Relaxed structures: P42/mnm SnO2(110) on P63mc ZnO(10-10)

3 cells of SnO2(110) on 4 of ZnO(10-10), with [001] along [1-210]; the film is strained by +3.2% and +0.9% in the plane and −0.2% along its normal. The learned potential PET-MAD placed the film on the substrate, for up to three pairs of terminations. DFT then relaxed up to 6 Å on each side of the interface, with the rest of the substrate held and the rest of the film rigid, and the same atoms of each slab alone.

The strained slab of P42/mnm SnO2(110) alone (72 O and 36 Sn atoms), relaxed in r2SCAN+rVV10:
108
Lattice="3.232 0 0 0 20.8074 0 0 0 33.6" pbc="T T F"
O 2.055 3.48 7.11
O 2.055 10.416 7.11
O 2.055 17.351 7.11
O 0.44 1.288 8.28
Sn 0.439 3.48 8.267
O 0.438 5.672 8.28
O 0.438 8.224 8.28
Sn 0.439 10.416 8.267
O 0.439 12.607 8.28
O 0.439 15.159 8.279
Sn 0.439 17.351 8.267
O 0.44 19.543 8.28
Sn 2.056 0.012 8.511
Sn 2.054 6.948 8.511
Sn 2.055 13.883 8.511
O 2.055 3.48 9.702
O 2.055 10.416 9.702
O 2.056 17.352 9.702
O 2.055 0.012 10.503
O 2.055 6.949 10.503
O 2.055 13.884 10.503
Sn 2.056 3.481 11.739
Sn 2.056 10.417 11.739
Sn 2.056 17.352 11.739
Sn 0.44 0.013 11.816
O 0.44 2.123 11.785
O 0.44 4.839 11.785
Sn 0.44 6.949 11.816
O 0.44 9.059 11.784
O 0.44 11.775 11.785
Sn 0.44 13.885 11.816
O 0.44 15.995 11.785
O 0.44 18.711 11.785
O 2.056 0.015 13.064
O 2.056 6.951 13.064
O 2.056 13.887 13.064
O 2.056 3.481 13.83
O 2.056 10.417 13.83
O 2.056 17.352 13.83
Sn 2.055 0.014 15.123
O 0.439 1.351 15.125
Sn 0.44 3.482 15.124
O 0.438 5.614 15.123
Sn 2.055 6.95 15.123
O 0.439 8.286 15.125
Sn 0.44 10.418 15.124
O 0.438 12.55 15.123
Sn 2.055 13.886 15.123
O 0.439 15.222 15.125
Sn 0.44 17.354 15.124
O 0.438 19.485 15.123
O 2.056 3.483 16.417
O 2.056 10.419 16.417
O 2.056 17.355 16.417
O 2.056 0.013 17.183
O 2.056 6.949 17.183
O 2.056 13.885 17.183
Sn 0.44 0.014 18.477
O 0.438 2.146 18.476
Sn 2.055 3.482 18.476
O 0.439 4.819 18.478
Sn 0.44 6.95 18.477
O 0.438 9.082 18.476
Sn 2.055 10.418 18.476
O 0.439 11.754 18.478
Sn 0.44 13.886 18.477
O 0.438 16.018 18.476
Sn 2.055 17.354 18.476
O 0.439 18.69 18.478
O 2.056 0.015 19.77
O 2.056 6.951 19.77
O 2.056 13.887 19.77
O 2.056 3.481 20.536
O 2.056 10.417 20.536
O 2.056 17.352 20.536
O 0.44 1.367 21.818
Sn 0.439 3.479 21.783
O 0.439 5.593 21.817
O 0.44 8.302 21.818
Sn 0.439 10.415 21.783
O 0.439 12.529 21.817
O 0.44 15.238 21.818
Sn 0.439 17.351 21.783
O 0.439 19.465 21.817
Sn 2.056 0.012 21.859
Sn 2.056 6.948 21.859
Sn 2.056 13.883 21.859
O 2.056 3.48 23.093
O 2.056 10.416 23.093
O 2.056 17.352 23.093
O 2.054 0.01 23.905
O 2.054 6.946 23.905
O 2.054 13.882 23.905
Sn 2.053 3.478 25.092
Sn 2.053 10.414 25.092
Sn 2.053 17.349 25.092
Sn 0.436 0.01 25.334
O 0.437 2.202 25.332
O 0.437 4.753 25.336
Sn 0.436 6.946 25.334
O 0.437 9.138 25.332
O 0.437 11.688 25.336
Sn 0.436 13.882 25.334
O 0.437 16.074 25.332
O 0.437 18.624 25.336
O 2.051 0.011 26.492
O 2.051 6.946 26.492
O 2.051 13.882 26.492
